Relaxed surfaces of Mn3WO6 (R-3)

Miller indices refer to the conventional cell with roughly a = 8.9 Å, c = 10.5 Å. A slab's termination, or an adsorbate's site, needn't be the most stable one. Unless it was free, the lattice is the bulk crystal's, which may come from another functional.

A (01-12) slab (12 Mn, 24 O and 4 W atoms, net moment 20 μB), relaxed in r2SCAN+U with the first 14 atoms held:
40
Lattice="6.2148 0 0 0.0044 8.8773 0 0 0 22.4001" pbc="T T F"
Mn 2.381 7.524 8.608
O 3.213 2.85 8.764
O 0.201 7.359 8.82
Mn 6.195 5.293 9.129
O 5.509 0.905 9.447
Mn 1.159 2.223 9.435
O 2.313 5.423 9.376
Mn 4.24 2.245 10.463
O 6.104 3.564 10.45
O 3.09 7.923 10.522
Mn 5.423 8.053 10.769
O 2.186 1.618 11.133
O 5.202 5.987 11.078
Mn 3.022 5.822 11.29
O 6.043 7.788 6.215
O 3.315 3.409 6.265
Mn 4.397 6.698 6.47
Mn 5.405 3.497 6.65
O 5.334 1.528 6.755
O 2.492 6.043 6.751
Mn 3.261 1.445 7.161
O 0.939 3.842 7.622
W 2.691 4.471 7.704
O 4 8.347 7.672
W 5.947 8.871 7.673
O 1.476 0.672 7.814
O 4.665 5.081 7.759
O 3.923 3.797 12.084
O 0.739 8.265 12.14
W 5.671 4.475 12.225
O 1.403 4.999 12.225
W 2.713 8.875 12.195
O 4.46 0.627 12.274
Mn 2.138 3.024 12.735
O 0.066 2.941 13.143
O 2.912 7.303 13.147
Mn 6.209 0.972 13.247
Mn 1.007 6.648 13.427
O 2.087 1.061 13.633
O 5.575 5.559 13.682

A (01-12) slab with CO added as an adsorbate (1 C, 12 Mn, 25 O and 4 W atoms, net moment 20 μB), relaxed in r2SCAN+U with the first 13 atoms held:
42
Lattice="6.2148 0 0 0.0044 8.8773 0 0 0 22.4001" pbc="T T F"
O 6.043 7.788 6.216
O 3.315 3.409 6.266
Mn 4.397 6.698 6.472
Mn 5.405 3.497 6.651
O 5.334 1.528 6.757
O 2.492 6.043 6.753
Mn 3.261 1.445 7.163
O 0.939 3.842 7.624
W 2.691 4.471 7.705
O 4 8.347 7.674
W 5.947 8.871 7.674
O 1.476 0.672 7.815
O 4.665 5.081 7.761
Mn 2.376 7.567 8.723
O 3.175 2.881 8.808
O 0.238 7.386 8.869
Mn 6.165 5.294 9.213
O 2.358 5.436 9.331
O 5.561 0.878 9.469
Mn 1.154 2.168 9.549
Mn 4.32 2.274 10.391
O 6.099 3.567 10.46
O 3.081 7.873 10.681
Mn 5.55 8.044 10.743
O 2.323 1.567 11.122
O 5.236 5.957 11.073
Mn 3.114 5.765 11.209
O 3.97 3.829 12.121
O 1.45 5.012 12.192
O 0.803 8.294 12.207
W 2.812 0.004 12.299
O 4.552 0.61 12.292
W 5.725 4.456 12.275
Mn 2.187 3.007 12.691
O 0.105 2.899 13.12
Mn 0.041 0.907 13.425
Mn 1.087 6.649 13.424
O 2.966 7.382 13.355
O 2.171 1.141 13.676
O 5.652 5.554 13.718
C 5.286 0.009 15.245
O 4.737 8.405 16.096

A (01-12) slab with H2O added as an adsorbate (2 H, 12 Mn, 25 O and 4 W atoms, net moment 20 μB), relaxed in r2SCAN+U with the first 13 atoms held:
43
Lattice="6.2148 0 0 0.0044 8.8773 0 0 0 22.4001" pbc="T T F"
O 6.043 7.788 6.216
O 3.315 3.409 6.266
Mn 4.397 6.698 6.472
Mn 5.405 3.497 6.651
O 5.334 1.528 6.757
O 2.492 6.043 6.753
Mn 3.261 1.445 7.163
O 0.939 3.842 7.624
W 2.691 4.471 7.705
O 4 8.347 7.674
W 5.947 8.871 7.674
O 1.476 0.672 7.815
O 4.665 5.081 7.761
Mn 2.373 7.567 8.722
O 3.18 2.885 8.809
O 0.235 7.39 8.872
Mn 6.157 5.303 9.22
O 2.351 5.436 9.328
O 5.562 0.886 9.464
Mn 1.142 2.193 9.528
Mn 4.329 2.288 10.403
O 6.108 3.587 10.471
O 3.029 7.857 10.702
Mn 5.557 8.056 10.751
O 2.289 1.588 11.116
O 5.223 5.978 11.075
Mn 3.098 5.76 11.199
O 3.959 3.848 12.11
O 4.525 0.633 12.218
O 1.449 5.044 12.226
O 0.813 8.282 12.225
W 2.768 0.046 12.28
W 5.715 4.488 12.289
Mn 2.164 3.038 12.691
O 0.077 2.936 13.143
Mn 6.204 0.932 13.41
Mn 1.118 6.68 13.494
O 3.024 7.477 13.451
O 2.144 1.182 13.664
O 5.635 5.577 13.728
H 4.5 7.893 14.34
O 5.28 8.343 14.773
H 5.009 8.506 15.68

A (01-12) slab with H2O added as an adsorbate (2 H, 12 Mn, 25 O and 4 W atoms, net moment 20 μB), relaxed in r2SCAN+U with the first 13 atoms held:
43
Lattice="6.2148 0 0 0.0044 8.8773 0 0 0 22.4001" pbc="T T F"
O 6.043 7.788 6.216
O 3.315 3.409 6.266
Mn 4.397 6.698 6.472
Mn 5.405 3.497 6.651
O 5.334 1.528 6.757
O 2.492 6.043 6.753
Mn 3.261 1.445 7.163
O 0.939 3.842 7.624
W 2.691 4.471 7.705
O 4 8.347 7.674
W 5.947 8.871 7.674
O 1.476 0.672 7.815
O 4.665 5.081 7.761
Mn 2.345 7.513 8.605
O 3.168 2.884 8.821
O 0.231 7.381 8.865
Mn 6.128 5.302 9.25
O 2.348 5.433 9.332
O 5.556 0.905 9.441
Mn 1.13 2.222 9.554
Mn 4.349 2.337 10.442
O 6.112 3.62 10.473
O 3.095 7.851 10.58
Mn 5.531 8.083 10.713
O 5.203 6.021 11.106
O 2.238 1.667 11.213
Mn 3.062 5.729 11.228
O 3.937 3.886 12.065
O 0.824 8.442 12.074
W 2.738 8.855 12.083
O 4.472 0.687 12.155
W 5.707 4.553 12.346
O 1.386 5.163 12.328
Mn 2.154 3.13 12.739
O 0.061 2.965 13.141
Mn 6.092 0.958 13.44
O 2.897 7.587 13.367
Mn 0.899 6.912 13.635
O 2.194 1.281 13.76
O 5.465 5.565 13.784
H 2.462 0.949 14.621
O 6.201 8.343 14.816
H 5.375 7.981 15.151

A (01-12) slab (12 Mn, 24 O and 4 W atoms, net moment 20 μB), relaxed in r2SCAN+U with the first 13 atoms held:
40
Lattice="6.2148 0 0 0.0044 8.8773 0 0 0 22.4001" pbc="T T F"
O 6.043 7.788 6.216
O 3.315 3.409 6.266
Mn 4.397 6.698 6.472
Mn 5.405 3.497 6.651
O 5.334 1.528 6.757
O 2.492 6.043 6.753
Mn 3.261 1.445 7.163
O 0.939 3.842 7.624
W 2.691 4.471 7.705
O 4 8.347 7.674
W 5.947 8.871 7.674
O 1.476 0.672 7.815
O 4.665 5.081 7.761
Mn 2.381 7.567 8.733
O 3.168 2.877 8.805
O 0.245 7.381 8.861
Mn 6.174 5.281 9.206
O 2.364 5.437 9.332
O 5.561 0.868 9.48
Mn 1.169 2.148 9.57
Mn 4.323 2.282 10.377
O 6.105 3.547 10.449
O 3.13 7.877 10.682
Mn 5.539 8.019 10.729
O 2.36 1.549 11.139
O 5.237 5.938 11.052
Mn 3.116 5.754 11.217
O 3.981 3.806 12.111
O 1.451 5.001 12.183
O 0.815 8.25 12.171
W 5.732 4.457 12.267
W 2.826 8.84 12.32
O 4.555 0.565 12.404
Mn 2.211 2.994 12.707
O 0.135 2.919 13.125
Mn 0.078 0.931 13.316
O 2.956 7.321 13.336
Mn 1.073 6.632 13.44
O 2.128 1.093 13.68
O 5.63 5.551 13.702
